Relaxed structures: AgCdInSe3

In AgCdInSe3, every In atom was replaced by Al, Sc or Ga. Each began in the structure of AgCdInSe3, and the atoms and the lattice relaxed within its symmetry.

AgCdInSe3 (Cm), relaxed in r2SCAN+D3(BJ)-ATM (our DFT code):
{"group": "Cm", "cell": {"a": 14.227, "b": 4.269, "c": 6.131, "beta": 115.45}, "sites": [["Ag", "2a", 0.4998, 0.5, 0.0042], ["Cd", "2a", 0.3343, 0, 0.3416], ["In", "2a", 0.1626, 0.5, 0.6841], ["Se", "2a", 0.1652, 0, 0.4312], ["Se", "2a", 0.3308, 0.5, 0.0841], ["Se", "2a", 0.4989, 0, 0.7559]]}

AgCdInSe3 (Cm), relaxed in LDA (CP2K):
{"group": "Cm", "cell": {"a": 14.048, "b": 4.236, "c": 6.03, "beta": 115.37}, "sites": [["Ag", "2a", 0.4995, 0.5, 0.0008], ["Cd", "2a", 0.3338, 0, 0.3426], ["In", "2a", 0.1631, 0.5, 0.6846], ["Se", "2a", 0.1629, 0, 0.4243], ["Se", "2a", 0.3339, 0.5, 0.0872], ["Se", "2a", 0.4984, 0, 0.7617]]}

AgCdAlSe3 (Cm), relaxed in PBEsol (our DFT code):
{"group": "Cm", "cell": {"a": 13.774, "b": 4.091, "c": 6.018, "beta": 115.87}, "sites": [["Ag", "2a", 0.0051, 0, 0.013], ["Al", "2a", 0.1619, 0.5, 0.6862], ["Cd", "2a", 0.33, 0, 0.3365], ["Se", "2a", 0.0053, 0.5, 0.7496], ["Se", "2a", 0.1645, 0, 0.4557], ["Se", "2a", 0.3246, 0.5, 0.0602]]}

AgCdAlSe3 (Cm), relaxed in r2SCAN+D3(BJ)-ATM (our DFT code):
{"group": "Cm", "cell": {"a": 13.844, "b": 4.073, "c": 6.086, "beta": 115.96}, "sites": [["Ag", "2a", 0.0051, 0, 0.0165], ["Al", "2a", 0.1619, 0.5, 0.6856], ["Cd", "2a", 0.3303, 0, 0.3371], ["Se", "2a", 0.0063, 0.5, 0.7446], ["Se", "2a", 0.1661, 0, 0.4603], ["Se", "2a", 0.3218, 0.5, 0.057]]}

AgCdAlSe3 (Cm), relaxed in LDA (CP2K):
{"group": "Cm", "cell": {"a": 13.669, "b": 4.067, "c": 5.966, "beta": 115.87}, "sites": [["Ag", "2a", 0.0046, 0, 0.0117], ["Al", "2a", 0.1621, 0.5, 0.6861], ["Cd", "2a", 0.3299, 0, 0.337], ["Se", "2a", 0.0057, 0.5, 0.7509], ["Se", "2a", 0.1641, 0, 0.455], ["Se", "2a", 0.325, 0.5, 0.0604]]}

AgCdScSe3 (Cm), relaxed in PBEsol (our DFT code):
{"group": "Cm", "cell": {"a": 13.947, "b": 4.321, "c": 5.974, "beta": 115.23}, "sites": [["Ag", "2a", 0.4999, 0.5, 0.0011], ["Cd", "2a", 0.3346, 0, 0.3408], ["Sc", "2a", 0.1621, 0.5, 0.6749], ["Se", "2a", 0.0016, 0.5, 0.7633], ["Se", "2a", 0.1644, 0, 0.4378], ["Se", "2a", 0.3289, 0.5, 0.0832]]}

AgCdScSe3 (Cm), relaxed in r2SCAN+D3(BJ)-ATM (our DFT code):
{"group": "Cm", "cell": {"a": 14.059, "b": 4.336, "c": 6.033, "beta": 115.32}, "sites": [["Ag", "2a", 0.4988, 0.5, 0.0019], ["Cd", "2a", 0.3351, 0, 0.3417], ["Sc", "2a", 0.1625, 0.5, 0.6746], ["Se", "2a", 0.0024, 0.5, 0.7595], ["Se", "2a", 0.1658, 0, 0.4403], ["Se", "2a", 0.327, 0.5, 0.0831]]}

AgCdScSe3 (Cm), relaxed in LDA (CP2K):
{"group": "Cm", "cell": {"a": 13.834, "b": 4.285, "c": 5.927, "beta": 115.24}, "sites": [["Ag", "2a", 0.0001, 0, 0.0016], ["Cd", "2a", 0.3345, 0, 0.3411], ["Sc", "2a", 0.162, 0.5, 0.6744], ["Se", "2a", 0.0019, 0.5, 0.7643], ["Se", "2a", 0.1639, 0, 0.4376], ["Se", "2a", 0.329, 0.5, 0.0821]]}

AgCdGaSe3 (Cm), relaxed in PBEsol (our DFT code):
{"group": "Cm", "cell": {"a": 13.798, "b": 4.107, "c": 6.028, "beta": 115.83}, "sites": [["Ag", "2a", 0.0046, 0, 0.0112], ["Cd", "2a", 0.3298, 0, 0.337], ["Ga", "2a", 0.1624, 0.5, 0.6875], ["Se", "2a", 0.0047, 0.5, 0.7513], ["Se", "2a", 0.1637, 0, 0.4508], ["Se", "2a", 0.3262, 0.5, 0.0633]]}

AgCdGaSe3 (Cm), relaxed in r2SCAN+D3(BJ)-ATM (our DFT code):
{"group": "Cm", "cell": {"a": 13.862, "b": 4.09, "c": 6.098, "beta": 115.93}, "sites": [["Ag", "2a", 0.0054, 0, 0.0155], ["Cd", "2a", 0.3298, 0, 0.3366], ["Ga", "2a", 0.162, 0.5, 0.6873], ["Se", "2a", 0.0052, 0.5, 0.7459], ["Se", "2a", 0.1654, 0, 0.4559], ["Se", "2a", 0.3237, 0.5, 0.0598]]}

AgCdGaSe3 (Cm), relaxed in LDA (CP2K):
{"group": "Cm", "cell": {"a": 13.702, "b": 4.082, "c": 5.978, "beta": 115.83}, "sites": [["Ag", "2a", 0.0041, 0, 0.01], ["Cd", "2a", 0.3297, 0, 0.3378], ["Ga", "2a", 0.1626, 0.5, 0.6871], ["Se", "2a", 0.005, 0.5, 0.7526], ["Se", "2a", 0.1632, 0, 0.4496], ["Se", "2a", 0.3268, 0.5, 0.0641]]}

AgCdGaSe3 (Cm), held on the lattice of AgCdInSe3, relaxed in r2SCAN (our DFT code):
{"group": "Cm", "cell": {"a": 14.29, "b": 4.288, "c": 6.157, "beta": 115.47}, "sites": [["Ag", "2a", 0.0044, 0, 0.0081], ["Cd", "2a", 0.3301, 0, 0.3363], ["Ga", "2a", 0.1625, 0.5, 0.69], ["Se", "2a", 0.0065, 0.5, 0.7455], ["Se", "2a", 0.1659, 0, 0.4591], ["Se", "2a", 0.3221, 0.5, 0.0621]]}

AgCdGaSe3 (Cm), held on the lattice of AgCdInSe3, relaxed in PBEsol (our DFT code):
{"group": "Cm", "cell": {"a": 14.15, "b": 4.266, "c": 6.075, "beta": 115.37}, "sites": [["Ag", "2a", 0.0036, 0, 0.0056], ["Cd", "2a", 0.3304, 0, 0.3374], ["Ga", "2a", 0.1627, 0.5, 0.6892], ["Se", "2a", 0.0058, 0.5, 0.7523], ["Se", "2a", 0.1638, 0, 0.4519], ["Se", "2a", 0.3252, 0.5, 0.0647]]}

AgCdGaSe3 (Cm), held on the lattice of AgCdInSe3, relaxed in r2SCAN+D3(BJ)-ATM (our DFT code):
{"group": "Cm", "cell": {"a": 14.227, "b": 4.269, "c": 6.132, "beta": 115.45}, "sites": [["Ag", "2a", 0.0044, 0, 0.0089], ["Cd", "2a", 0.3302, 0, 0.3364], ["Ga", "2a", 0.1625, 0.5, 0.6894], ["Se", "2a", 0.0063, 0.5, 0.746], ["Se", "2a", 0.1658, 0, 0.4584], ["Se", "2a", 0.3224, 0.5, 0.062]]}

AgCdGaSe3 (Cm), held on the lattice of AgCdInSe3, relaxed in LDA (CP2K):
{"group": "Cm", "cell": {"a": 14.048, "b": 4.235, "c": 6.03, "beta": 115.37}, "sites": [["Ag", "2a", 0.0031, 0, 0.0054], ["Cd", "2a", 0.3305, 0, 0.3382], ["Ga", "2a", 0.1628, 0.5, 0.6884], ["Se", "2a", 0.006, 0.5, 0.7542], ["Se", "2a", 0.1631, 0, 0.45], ["Se", "2a", 0.3259, 0.5, 0.0649]]}
